Relaxed structures from a DFT study of the fcc Cu(111) / 6.8 F atoms per nm² / hcp Ru(0001) junction

They can include metastable forms and reference structures, such as a clean host or a free molecule. Learned potentials proposed many of the starting structures, and made any amorphous part.

The stack (Cu72F5Ru60), relaxed in r2SCAN under constraints:
137
Lattice="9.2425 0 0 -4.6212 8.0042 0 0 0 35" pbc="T T F"
Cu 5.332 0.205 6.5
Cu 2.844 0.821 6.5
Cu 0.355 1.437 6.5
Cu 7.11 2.052 6.5
Cu 4.621 2.668 6.5
Cu 2.133 3.284 6.5
Cu -0.355 3.899 6.5
Cu 6.399 4.515 6.5
Cu 3.91 5.131 6.5
Cu 1.422 5.747 6.5
Cu -1.066 6.362 6.5
Cu -3.555 6.978 6.5
Cu 3.199 7.594 6.5
Cu 1.422 0.41 8.544
Cu 8.176 1.026 8.544
Cu 5.688 1.642 8.544
Cu 3.199 2.258 8.544
Cu 0.711 2.873 8.544
Cu -1.777 3.489 8.544
Cu 4.977 4.105 8.544
Cu 2.488 4.72 8.544
Cu 0 5.336 8.544
Cu -2.488 5.952 8.544
Cu 4.266 6.568 8.544
Cu 1.777 7.183 8.544
Cu -0.711 7.799 8.544
Cu 4.25 1.228 10.55
Cu 6.029 3.075 10.534
Cu -1.432 4.914 10.55
Cu 9.238 0.002 10.608
Cu 6.749 0.592 10.555
Cu 1.771 1.854 10.627
Cu -0.696 2.445 10.57
Cu 3.552 3.687 10.601
Cu 1.084 4.311 10.627
Cu 5.329 5.539 10.567
Cu 2.825 6.146 10.617
Cu 0.349 6.745 10.587
Cu -2.149 7.389 10.565
Cu 5.303 0.213 12.541
Cu 7.094 2.019 12.516
Cu 2.867 0.794 12.619
Cu 4.66 2.654 12.601
Cu -0.384 3.895 12.563
Cu 6.404 4.484 12.586
Cu 3.933 5.14 12.623
Cu -1.129 6.323 12.569
Cu -3.567 6.981 12.633
Cu 3.173 7.596 12.627
Cu 0.346 1.451 12.678
Cu 2.159 3.299 12.683
Cu 1.396 5.753 12.7
Cu -1.821 3.281 14.532
Cu 5.837 1.453 14.639
Cu -2.535 5.843 14.65
F 0.915 6.194 14.648
Cu -0.603 7.586 14.633
Cu 3.535 2.045 14.695
F 2.216 3.627 14.742
Cu 5.05 4.077 14.655
Cu 4.303 6.524 14.662
Cu 1.703 0.256 14.752
F 0.228 1.659 14.767
F 2.797 7.955 14.913
F -0.273 4.12 15.518
Cu 2.846 4.181 16.645
Cu 7.287 1.583 16.746
Cu 0.502 2.684 16.72
Cu 5.046 2.806 16.721
Cu 5.056 5.516 16.729
Cu 0.442 5.715 16.666
Cu 2.768 6.826 16.739
Cu -1.906 6.914 16.748
Cu 0.397 0.074 16.807
Cu 4.972 0.303 16.779
Cu 2.708 1.422 16.834
Cu -2.058 4.264 16.767
Ru 1.177 4.181 18.841
Ru 3.49 0.164 18.937
Ru 8.1 0.195 18.889
Ru 1.162 1.515 18.887
Ru 5.806 1.514 18.911
Ru -1.126 2.852 18.876
Ru 3.485 2.851 18.876
Ru 5.785 4.176 18.898
Ru -1.123 5.522 18.867
Ru 3.475 5.51 18.851
Ru -3.441 6.844 18.917
Ru 1.17 6.856 18.858
Ru 0.402 0.177 20.982
Ru 5.033 0.179 20.985
Ru 2.717 1.517 20.978
Ru 7.346 1.521 20.981
Ru 5.021 2.85 20.981
Ru 0.408 2.858 20.964
Ru -1.905 4.185 20.968
Ru 2.711 4.184 20.958
Ru 0.411 5.515 20.962
Ru 5.02 5.511 20.976
Ru -1.903 6.841 20.987
Ru 2.718 6.85 20.964
Ru 3.485 0.182 23.136
Ru 8.105 0.18 23.131
Ru 1.174 1.517 23.129
Ru 5.798 1.517 23.132
Ru -1.133 2.852 23.129
Ru 3.484 2.853 23.133
Ru 1.177 4.185 23.125
Ru 5.798 4.184 23.135
Ru -1.131 5.515 23.13
Ru 3.484 5.517 23.128
Ru 1.177 6.849 23.128
Ru -3.447 6.85 23.135
Ru 0.41 0.183 25.281
Ru 5.031 0.183 25.281
Ru 2.72 1.517 25.281
Ru 7.342 1.517 25.281
Ru 0.41 2.851 25.281
Ru 5.031 2.851 25.281
Ru -1.901 4.185 25.281
Ru 2.72 4.185 25.281
Ru 0.41 5.519 25.281
Ru 5.031 5.519 25.281
Ru -1.901 6.853 25.281
Ru 2.72 6.853 25.281
Ru 3.491 0.183 27.427
Ru 8.112 0.183 27.427
Ru 1.18 1.517 27.427
Ru 5.801 1.517 27.427
Ru -1.131 2.851 27.427
Ru 3.491 2.851 27.427
Ru 1.18 4.185 27.427
Ru 5.801 4.185 27.427
Ru -1.131 5.519 27.427
Ru 3.491 5.519 27.427
Ru -3.441 6.853 27.427
Ru 1.18 6.853 27.427

The stack (Cu72F5Ru60), relaxed in r2SCAN under constraints:
137
Lattice="9.2425 0 0 -4.6212 8.0042 0 0 0 35" pbc="T T F"
Cu 5.332 0.205 6.5
Cu 2.844 0.821 6.5
Cu 0.355 1.437 6.5
Cu 7.11 2.052 6.5
Cu 4.621 2.668 6.5
Cu 2.133 3.284 6.5
Cu -0.355 3.899 6.5
Cu 6.399 4.515 6.5
Cu 3.91 5.131 6.5
Cu 1.422 5.747 6.5
Cu -1.066 6.362 6.5
Cu -3.555 6.978 6.5
Cu 3.199 7.594 6.5
Cu 1.422 0.41 8.544
Cu 8.176 1.026 8.544
Cu 5.688 1.642 8.544
Cu 3.199 2.258 8.544
Cu 0.711 2.873 8.544
Cu -1.777 3.489 8.544
Cu 4.977 4.105 8.544
Cu 2.488 4.72 8.544
Cu 0 5.336 8.544
Cu -2.488 5.952 8.544
Cu 4.266 6.568 8.544
Cu 1.777 7.183 8.544
Cu -0.711 7.799 8.544
Cu 4.252 1.227 10.546
Cu 6.032 3.076 10.53
Cu -1.43 4.916 10.546
Cu 9.239 0.002 10.61
Cu 6.753 0.59 10.554
Cu 1.773 1.855 10.625
Cu -0.693 2.445 10.565
Cu 3.554 3.688 10.599
Cu 1.089 4.312 10.622
Cu 5.331 5.539 10.565
Cu 2.83 6.147 10.619
Cu 0.351 6.745 10.584
Cu -2.148 7.39 10.562
Cu 5.307 0.213 12.537
Cu 7.098 2.017 12.508
Cu 2.871 0.794 12.611
Cu 4.666 2.652 12.591
Cu -0.378 3.898 12.552
Cu 6.411 4.482 12.58
Cu 3.941 5.137 12.623
Cu -1.124 6.326 12.565
Cu -3.561 6.979 12.629
Cu 3.178 7.595 12.636
Cu 0.349 1.454 12.673
Cu 2.163 3.3 12.677
Cu 1.399 5.754 12.694
Cu -1.793 3.276 14.514
Cu 5.861 1.443 14.633
Cu -2.512 5.828 14.642
F 0.923 6.175 14.646
Cu -0.583 7.581 14.631
Cu 1.726 0.242 14.747
Cu 3.555 2.037 14.683
F 2.237 3.619 14.732
Cu 5.077 4.055 14.651
Cu 4.334 6.506 14.667
F 0.251 1.644 14.755
F 2.822 7.934 14.906
F -0.242 4.085 15.528
Cu 2.891 4.136 16.638
Cu 7.336 1.534 16.733
Cu 0.554 2.633 16.709
Cu 5.091 2.765 16.711
Cu 5.099 5.476 16.722
Cu 0.495 5.671 16.662
Cu 2.815 6.783 16.737
Cu -1.86 6.873 16.743
Cu 0.445 0.026 16.804
Cu 5.028 0.257 16.775
Cu 2.764 1.377 16.821
Cu -2.015 4.224 16.761
Ru 1.227 4.139 18.831
Ru 3.526 5.468 18.845
Ru 3.541 0.122 18.93
Ru 8.15 0.154 18.881
Ru 1.214 1.473 18.878
Ru 5.858 1.474 18.901
Ru -1.076 2.81 18.866
Ru 3.535 2.81 18.867
Ru 5.835 4.135 18.889
Ru -1.072 5.481 18.859
Ru -3.389 6.802 18.912
Ru 1.221 6.814 18.852
Ru 2.762 4.141 20.949
Ru 0.453 0.134 20.974
Ru 5.085 0.137 20.977
Ru 2.769 1.474 20.97
Ru 7.396 1.479 20.971
Ru 0.458 2.815 20.955
Ru 5.072 2.807 20.972
Ru -1.854 4.141 20.959
Ru 0.461 5.472 20.953
Ru 5.071 5.469 20.969
Ru -1.851 6.798 20.979
Ru 2.769 6.807 20.957
Ru 3.536 0.137 23.127
Ru 8.156 0.136 23.123
Ru 1.225 1.473 23.121
Ru 5.849 1.473 23.123
Ru -1.082 2.807 23.12
Ru 3.535 2.808 23.124
Ru 1.227 4.141 23.116
Ru 5.849 4.139 23.126
Ru -1.08 5.471 23.122
Ru 3.535 5.472 23.119
Ru -3.396 6.806 23.126
Ru 1.228 6.805 23.12
Ru 0.461 0.137 25.272
Ru 5.082 0.137 25.272
Ru 2.771 1.471 25.272
Ru 7.393 1.471 25.272
Ru 0.461 2.805 25.272
Ru 5.082 2.805 25.272
Ru -1.85 4.14 25.272
Ru 2.771 4.14 25.272
Ru 0.461 5.474 25.272
Ru 5.082 5.474 25.272
Ru -1.85 6.808 25.272
Ru 2.771 6.808 25.272
Ru 3.542 0.137 27.418
Ru 8.163 0.137 27.418
Ru 1.231 1.471 27.418
Ru 5.852 1.471 27.418
Ru -1.08 2.805 27.418
Ru 3.542 2.805 27.418
Ru 1.231 4.14 27.418
Ru 5.852 4.14 27.418
Ru -1.08 5.474 27.418
Ru 3.542 5.474 27.418
Ru -3.39 6.808 27.418
Ru 1.231 6.808 27.418

The stack (Cu71F5Ru60), relaxed in r2SCAN under constraints:
136
Lattice="9.2425 0 0 -4.6212 8.0042 0 0 0 35" pbc="T T F"
Cu 5.332 0.205 6.5
Cu 2.844 0.821 6.5
Cu 0.355 1.437 6.5
Cu 7.11 2.052 6.5
Cu 4.621 2.668 6.5
Cu 2.133 3.284 6.5
Cu -0.355 3.899 6.5
Cu 6.399 4.515 6.5
Cu 3.91 5.131 6.5
Cu 1.422 5.747 6.5
Cu -1.066 6.362 6.5
Cu -3.555 6.978 6.5
Cu 3.199 7.594 6.5
Cu 1.422 0.41 8.544
Cu 8.176 1.026 8.544
Cu 5.688 1.642 8.544
Cu 3.199 2.258 8.544
Cu 0.711 2.873 8.544
Cu -1.777 3.489 8.544
Cu 4.977 4.105 8.544
Cu 2.488 4.72 8.544
Cu 0 5.336 8.544
Cu -2.488 5.952 8.544
Cu 4.266 6.568 8.544
Cu 1.777 7.183 8.544
Cu -0.711 7.799 8.544
Cu 4.277 1.236 10.536
Cu 6.054 3.075 10.538
Cu 5.339 5.548 10.543
Cu -2.145 7.397 10.548
Cu 0 0 10.61
Cu 6.756 0.592 10.556
Cu 1.768 1.858 10.625
Cu -0.689 2.454 10.621
Cu 3.525 3.682 10.565
Cu -1.417 4.888 10.599
Cu 2.797 6.154 10.573
Cu 0.334 6.757 10.589
Cu 1.053 4.292 10.674
Cu 4.656 2.72 12.548
Cu 3.899 5.173 12.487
Cu 5.313 0.224 12.582
Cu 2.94 0.844 12.557
Cu 7.096 1.984 12.55
Cu 6.33 4.493 12.605
Cu -1.167 6.337 12.565
Cu -3.536 6.961 12.625
Cu 3.193 7.575 12.6
Cu 0.393 1.415 12.683
Cu 2.184 3.299 12.73
Cu -0.426 3.866 12.74
Cu 1.356 5.76 12.66
Cu 6.644 0.578 14.643
Cu 4.554 4.257 14.61
F 3.398 7.063 14.648
Cu 2.135 0.202 14.682
Cu 4.428 1.62 14.657
Cu 6.637 3.058 14.67
Cu -2.597 5.734 14.654
F 1.065 5.778 14.689
Cu -0.359 7.195 14.655
F 0.441 1.244 14.766
F 2.434 3.517 14.798
F -0.526 3.661 14.828
Cu 0.502 2.991 16.573
Cu 2.889 4.335 16.637
Cu 5.176 5.634 16.645
Cu 2.871 7.024 16.633
Cu 0.554 0.289 16.667
Cu 5.169 0.366 16.685
Cu 2.909 1.6 16.671
Cu 7.394 1.682 16.709
Cu 5.166 2.996 16.672
Cu -1.83 4.377 16.668
Cu 0.525 5.706 16.652
Cu -1.782 6.974 16.683
Ru 3.619 0.328 18.814
Ru 8.244 0.333 18.792
Ru 1.302 1.686 18.77
Ru 5.92 1.67 18.832
Ru -0.99 3.006 18.781
Ru 3.616 2.999 18.796
Ru 1.301 4.329 18.769
Ru 5.933 4.333 18.82
Ru -0.987 5.66 18.795
Ru 3.611 5.664 18.766
Ru -3.328 7.009 18.795
Ru 1.32 7.002 18.789
Ru 0.54 0.335 20.878
Ru 5.159 0.328 20.89
Ru 2.848 1.667 20.881
Ru 7.476 1.67 20.885
Ru 0.542 3.004 20.88
Ru 5.155 3.004 20.889
Ru -1.773 4.335 20.886
Ru 2.847 4.339 20.879
Ru 0.542 5.668 20.88
Ru 5.156 5.671 20.885
Ru -1.773 7 20.885
Ru 2.854 7.005 20.882
Ru 3.616 0.333 23.044
Ru 8.239 0.333 23.04
Ru 1.306 1.668 23.038
Ru 5.929 1.667 23.045
Ru -1.001 3.002 23.039
Ru 3.615 3.002 23.043
Ru 1.309 4.335 23.036
Ru 5.929 4.337 23.046
Ru -1.002 5.67 23.041
Ru 3.618 5.669 23.039
Ru -3.314 7.004 23.04
Ru 1.309 7.003 23.041
Ru 0.541 0.334 25.191
Ru 5.162 0.334 25.191
Ru 2.852 1.668 25.191
Ru 7.473 1.668 25.191
Ru 0.541 3.002 25.191
Ru 5.162 3.002 25.191
Ru -1.769 4.336 25.191
Ru 2.852 4.336 25.191
Ru 0.541 5.67 25.191
Ru 5.162 5.67 25.191
Ru -1.769 7.004 25.191
Ru 2.852 7.004 25.191
Ru 3.622 0.334 27.338
Ru 8.243 0.334 27.338
Ru 1.311 1.668 27.338
Ru 5.933 1.668 27.338
Ru -0.999 3.002 27.338
Ru 3.622 3.002 27.338
Ru 1.311 4.336 27.338
Ru 5.933 4.336 27.338
Ru -0.999 5.67 27.338
Ru 3.622 5.67 27.338
Ru -3.31 7.004 27.338
Ru 1.311 7.004 27.338

The stack (Cu73F5Ru60), relaxed in r2SCAN under constraints:
138
Lattice="9.2425 0 0 -4.6212 8.0042 0 0 0 35" pbc="T T F"
Cu 5.332 0.205 6.5
Cu 2.844 0.821 6.5
Cu 0.355 1.437 6.5
Cu 7.11 2.052 6.5
Cu 4.621 2.668 6.5
Cu 2.133 3.284 6.5
Cu -0.355 3.899 6.5
Cu 6.399 4.515 6.5
Cu 3.91 5.131 6.5
Cu 1.422 5.747 6.5
Cu -1.066 6.362 6.5
Cu -3.555 6.978 6.5
Cu 3.199 7.594 6.5
Cu 1.422 0.41 8.544
Cu 8.176 1.026 8.544
Cu 5.688 1.642 8.544
Cu 3.199 2.258 8.544
Cu 0.711 2.873 8.544
Cu -1.777 3.489 8.544
Cu 4.977 4.105 8.544
Cu 2.488 4.72 8.544
Cu 0 5.336 8.544
Cu -2.488 5.952 8.544
Cu 4.266 6.568 8.544
Cu 1.777 7.183 8.544
Cu -0.711 7.799 8.544
Cu 6.747 0.605 10.567
Cu 4.266 1.222 10.586
Cu 1.766 1.848 10.621
Cu -0.713 2.435 10.588
Cu 6.048 3.077 10.56
Cu 3.543 3.68 10.593
Cu 1.067 4.296 10.592
Cu -1.425 4.919 10.569
Cu 5.325 5.527 10.563
Cu 2.826 6.148 10.564
Cu 0.341 6.77 10.562
Cu -2.147 7.393 10.583
Cu 4.613 7.993 10.586
Cu 5.354 0.19 12.625
Cu 2.838 0.791 12.602
Cu 0.335 1.383 12.646
Cu 7.095 2.032 12.617
Cu 4.684 2.67 12.577
Cu 2.116 3.27 12.64
Cu -0.407 3.88 12.569
Cu 6.402 4.516 12.622
Cu 3.918 5.176 12.571
Cu 1.366 5.774 12.589
Cu -1.09 6.367 12.607
Cu -3.56 6.945 12.618
Cu 3.175 7.554 12.615
F 2.968 4.183 14.301
F 3.215 1.548 14.509
F 0.538 3.453 14.499
Cu 7.977 0.913 14.673
Cu 5.655 1.678 14.71
Cu -1.935 3.412 14.702
Cu 5.005 4.223 14.664
Cu -0.153 5.336 14.662
Cu -2.512 5.976 14.683
Cu 4.261 6.597 14.678
Cu 1.754 7.062 14.707
Cu -0.595 7.663 14.702
F 0.777 0.947 14.768
Cu 3.146 4.963 16.471
Cu 3.328 1.489 16.576
F 2.218 3.158 16.597
Cu 0.215 3.264 16.551
Cu 0.714 0.448 16.715
Cu 5.43 0.408 16.774
Cu 7.462 1.908 16.797
Cu 5.359 3.183 16.789
Cu -1.723 4.628 16.773
Cu 5.368 5.876 16.757
Cu 0.73 5.95 16.798
Cu -1.611 7.076 16.808
Cu 3.072 7.349 16.763
Ru 6.868 0.549 18.939
Ru 2.25 0.555 18.88
Ru -0.069 1.886 18.867
Ru 4.553 1.873 18.889
Ru 2.242 3.214 18.912
Ru 6.87 3.231 18.942
Ru -0.069 4.547 18.885
Ru 4.537 4.549 18.886
Ru -2.387 5.883 18.949
Ru 2.258 5.883 18.886
Ru -0.073 7.221 18.942
Ru 4.568 7.227 18.904
Ru 0.703 0.554 20.98
Ru 5.322 0.551 21.008
Ru 3.013 1.883 20.978
Ru 7.642 1.888 21.006
Ru 0.698 3.215 20.974
Ru 5.319 3.221 20.985
Ru -1.603 4.554 21.011
Ru 3.012 4.553 20.98
Ru 0.706 5.884 20.983
Ru 5.313 5.883 21.008
Ru -1.611 7.229 21.014
Ru 3.018 7.214 21
Ru 2.243 3.22 23.146
Ru 2.243 0.557 23.151
Ru 6.867 0.551 23.154
Ru -0.063 1.888 23.15
Ru 4.551 1.886 23.152
Ru 6.863 3.219 23.156
Ru -0.063 4.551 23.153
Ru 4.55 4.552 23.153
Ru -2.379 5.888 23.155
Ru 2.245 5.885 23.152
Ru -0.065 7.219 23.156
Ru 4.556 7.225 23.156
Ru 0.699 0.552 25.301
Ru 5.32 0.552 25.301
Ru 3.009 1.886 25.301
Ru 7.631 1.886 25.301
Ru 0.699 3.22 25.301
Ru 5.32 3.22 25.301
Ru -1.612 4.554 25.301
Ru 3.009 4.554 25.301
Ru 0.699 5.888 25.301
Ru 5.32 5.888 25.301
Ru -1.612 7.222 25.301
Ru 3.009 7.222 25.301
Ru 2.239 0.552 27.448
Ru 6.86 0.552 27.448
Ru -0.072 1.886 27.448
Ru 4.55 1.886 27.448
Ru 2.239 3.22 27.448
Ru 6.86 3.22 27.448
Ru -0.072 4.554 27.448
Ru 4.55 4.554 27.448
Ru -2.382 5.888 27.448
Ru 2.239 5.888 27.448
Ru -0.072 7.222 27.448
Ru 4.55 7.222 27.448

The stack (Cu73F5Ru60), relaxed in r2SCAN under constraints:
138
Lattice="9.2425 0 0 -4.6212 8.0042 0 0 0 35" pbc="T T F"
Cu 5.332 0.205 6.5
Cu 2.844 0.821 6.5
Cu 0.355 1.437 6.5
Cu 7.11 2.052 6.5
Cu 4.621 2.668 6.5
Cu 2.133 3.284 6.5
Cu -0.355 3.899 6.5
Cu 6.399 4.515 6.5
Cu 3.91 5.131 6.5
Cu 1.422 5.747 6.5
Cu -1.066 6.362 6.5
Cu -3.555 6.978 6.5
Cu 3.199 7.594 6.5
Cu 1.422 0.41 8.544
Cu 8.176 1.026 8.544
Cu 5.688 1.642 8.544
Cu 3.199 2.258 8.544
Cu 0.711 2.873 8.544
Cu -1.777 3.489 8.544
Cu 4.977 4.105 8.544
Cu 2.488 4.72 8.544
Cu 0 5.336 8.544
Cu -2.488 5.952 8.544
Cu 4.266 6.568 8.544
Cu 1.777 7.183 8.544
Cu -0.711 7.799 8.544
Cu 6.036 3.073 10.548
Cu 6.755 0.588 10.566
Cu 4.253 1.236 10.562
Cu 1.766 1.834 10.622
Cu -0.696 2.436 10.578
Cu 3.565 3.691 10.599
Cu 1.072 4.304 10.584
Cu -1.43 4.919 10.553
Cu 5.338 5.538 10.578
Cu 2.842 6.146 10.591
Cu 0.341 6.76 10.571
Cu -2.141 7.39 10.566
Cu 4.62 8 10.618
Cu 7.1 2.004 12.539
Cu 5.317 0.205 12.559
Cu 2.881 0.797 12.636
Cu 4.661 2.659 12.626
Cu 2.15 3.295 12.591
Cu -0.388 3.888 12.554
Cu 6.408 4.489 12.603
Cu 3.947 5.162 12.64
Cu 1.398 5.762 12.598
Cu -1.106 6.331 12.585
Cu -3.526 6.989 12.64
Cu 0.328 1.421 12.716
Cu 3.185 7.564 12.656
Cu -1.837 3.332 14.533
Cu 5.802 1.488 14.642
F 1.852 3.282 14.603
Cu 3.518 2.078 14.744
Cu 5.008 4.07 14.718
Cu -2.464 5.817 14.683
F 0.844 6.08 14.697
Cu 4.463 6.648 14.725
Cu -0.594 7.61 14.678
Cu 1.741 0.256 14.802
F 0.085 1.474 14.844
Cu 2.701 5.122 14.759
F 7.156 0.073 15.302
F -0.278 3.991 15.667
Cu 7.465 1.473 16.83
Cu 0.681 2.556 16.787
Cu 5.174 2.684 16.789
Cu 5.168 5.425 16.789
Cu 0.603 5.53 16.802
Cu 2.943 6.609 16.834
Cu -1.787 6.792 16.825
Cu 5.082 0.135 16.868
Cu 2.871 1.3 16.901
Cu 3.012 3.97 16.868
Cu -1.97 4.152 16.86
Cu -4.076 7.962 16.904
Ru 1.311 4.038 18.949
Ru 3.632 0.023 19.027
Ru 8.237 0.049 18.98
Ru 1.305 1.379 18.98
Ru 5.945 1.375 18.993
Ru -0.99 2.709 18.958
Ru 3.634 2.694 18.998
Ru 5.914 4.042 18.988
Ru -0.988 5.383 18.966
Ru 3.628 5.378 18.988
Ru -3.303 6.699 19.013
Ru 1.313 6.719 18.961
Ru 0.54 0.036 21.074
Ru 5.174 0.038 21.081
Ru 2.854 1.37 21.082
Ru 7.484 1.381 21.074
Ru 0.546 2.714 21.061
Ru 5.165 2.705 21.081
Ru -1.763 4.043 21.064
Ru 2.85 4.038 21.065
Ru 0.548 5.374 21.063
Ru 5.163 5.369 21.077
Ru -1.762 6.698 21.083
Ru 2.855 6.712 21.069
Ru 3.625 0.037 23.233
Ru 8.245 0.038 23.228
Ru 1.312 1.373 23.229
Ru 5.937 1.372 23.23
Ru -0.995 2.708 23.225
Ru 3.624 2.707 23.231
Ru 1.313 4.04 23.226
Ru 5.937 4.039 23.233
Ru -0.993 5.371 23.228
Ru 3.622 5.373 23.229
Ru -3.308 6.708 23.234
Ru 1.315 6.705 23.228
Ru 0.548 0.038 25.379
Ru 5.169 0.038 25.379
Ru 2.858 1.372 25.379
Ru 7.479 1.372 25.379
Ru 0.548 2.706 25.379
Ru 5.169 2.706 25.379
Ru -1.763 4.04 25.379
Ru 2.858 4.04 25.379
Ru 0.548 5.374 25.379
Ru 5.169 5.374 25.379
Ru -1.763 6.708 25.379
Ru 2.858 6.708 25.379
Ru 3.628 0.038 27.526
Ru 8.25 0.038 27.526
Ru 1.318 1.372 27.526
Ru 5.939 1.372 27.526
Ru -0.993 2.706 27.526
Ru 3.628 2.706 27.526
Ru 1.318 4.04 27.526
Ru 5.939 4.04 27.526
Ru -0.993 5.374 27.526
Ru 3.628 5.374 27.526
Ru -3.303 6.708 27.526
Ru 1.318 6.708 27.526

The stack (Cu74F5Ru60), relaxed in r2SCAN under constraints:
139
Lattice="9.2425 0 0 -4.6212 8.0042 0 0 0 35" pbc="T T F"
Cu 5.332 0.205 6.5
Cu 2.844 0.821 6.5
Cu 0.355 1.437 6.5
Cu 7.11 2.052 6.5
Cu 4.621 2.668 6.5
Cu 2.133 3.284 6.5
Cu -0.355 3.899 6.5
Cu 6.399 4.515 6.5
Cu 3.91 5.131 6.5
Cu 1.422 5.747 6.5
Cu -1.066 6.362 6.5
Cu -3.555 6.978 6.5
Cu 3.199 7.594 6.5
Cu 1.422 0.41 8.544
Cu 8.176 1.026 8.544
Cu 5.688 1.642 8.544
Cu 3.199 2.258 8.544
Cu 0.711 2.873 8.544
Cu -1.777 3.489 8.544
Cu 4.977 4.105 8.544
Cu 2.488 4.72 8.544
Cu 0 5.336 8.544
Cu -2.488 5.952 8.544
Cu 4.266 6.568 8.544
Cu 1.777 7.183 8.544
Cu -0.711 7.799 8.544
Cu 6.77 0.611 10.583
Cu 4.255 1.225 10.585
Cu 1.764 1.829 10.578
Cu -0.711 2.447 10.59
Cu 6.041 3.055 10.564
Cu 3.566 3.705 10.575
Cu 1.053 4.317 10.582
Cu -1.435 4.895 10.571
Cu 5.327 5.53 10.581
Cu 2.854 6.16 10.597
Cu 0.351 6.777 10.583
Cu -2.147 7.377 10.564
Cu 4.613 7.997 10.584
Cu 2.146 3.262 12.512
Cu -1.144 6.237 12.538
Cu 5.453 0.29 12.598
Cu 2.783 0.832 12.598
Cu 4.634 2.688 12.604
Cu -0.386 3.832 12.631
Cu 6.358 4.451 12.625
Cu 1.483 5.789 12.58
Cu -3.595 6.981 12.611
Cu 0.345 1.429 12.675
Cu 7.125 2.054 12.669
Cu 3.91 5.145 12.673
Cu 3.207 7.596 12.693
F -0.601 7.675 13.853
F 0.488 5.063 14.282
F 2.49 3.13 14.503
Cu -2.649 5.848 14.553
Cu 1.286 0.324 14.718
Cu 5.66 1.825 14.737
Cu 8.144 1.091 14.79
Cu -1.804 3.48 14.755
Cu 4.92 4.133 14.787
Cu 4.263 6.599 14.778
Cu 1.8 7.477 14.834
Cu 0.566 2.794 14.905
Cu 2.453 5.118 14.952
F 3.08 1.039 15.732
F -1.23 6.374 15.853
Cu 6.419 1.062 16.912
Cu -0.702 2.425 16.928
Cu 4.129 2.532 16.861
Cu 6.288 3.756 16.905
Cu -0.511 4.866 16.936
Cu 4.004 5.101 16.91
Cu -3.143 6.494 16.923
Cu -0.325 7.814 16.931
Cu 3.993 7.807 16.913
Cu 1.503 1.21 17.004
Cu 1.738 3.792 17.019
Cu 1.816 6.399 17.002
Ru 0.148 1.095 19.107
Ru 4.788 1.1 19.082
Ru 2.497 2.424 19.097
Ru 7.089 2.432 19.094
Ru 0.162 3.756 19.103
Ru 4.776 3.761 19.079
Ru -2.146 5.11 19.064
Ru 2.486 5.094 19.116
Ru 0.16 6.429 19.078
Ru 4.775 6.438 19.098
Ru -2.138 7.768 19.068
Ru 2.484 7.775 19.11
Ru 1.711 1.091 21.182
Ru 6.325 1.101 21.19
Ru -0.612 2.429 21.187
Ru 4.02 2.432 21.184
Ru 1.708 3.757 21.191
Ru 6.329 3.773 21.178
Ru -0.61 5.097 21.169
Ru 4.021 5.097 21.186
Ru -2.907 6.436 21.171
Ru 1.702 6.431 21.187
Ru -0.605 7.767 21.168
Ru 4.011 7.765 21.188
Ru 0.166 1.097 23.339
Ru 4.785 1.095 23.338
Ru 2.476 2.429 23.34
Ru 7.095 2.432 23.34
Ru 0.164 3.766 23.339
Ru 4.788 3.763 23.339
Ru -2.145 5.099 23.337
Ru 2.476 5.098 23.338
Ru 0.163 6.431 23.337
Ru 4.789 6.432 23.34
Ru -2.145 7.764 23.335
Ru 2.474 7.766 23.342
Ru 1.712 1.096 25.488
Ru 6.333 1.096 25.488
Ru -0.599 2.43 25.488
Ru 4.023 2.43 25.488
Ru 1.712 3.764 25.488
Ru 6.333 3.764 25.488
Ru -0.599 5.098 25.488
Ru 4.023 5.098 25.488
Ru -2.909 6.432 25.488
Ru 1.712 6.432 25.488
Ru -0.599 7.766 25.488
Ru 4.023 7.766 25.488
Ru 0.172 1.096 27.635
Ru 4.793 1.096 27.635
Ru 2.482 2.43 27.635
Ru 7.103 2.43 27.635
Ru 0.172 3.764 27.635
Ru 4.793 3.764 27.635
Ru -2.139 5.098 27.635
Ru 2.482 5.098 27.635
Ru 0.172 6.432 27.635
Ru 4.793 6.432 27.635
Ru -2.139 7.766 27.635
Ru 2.482 7.766 27.635
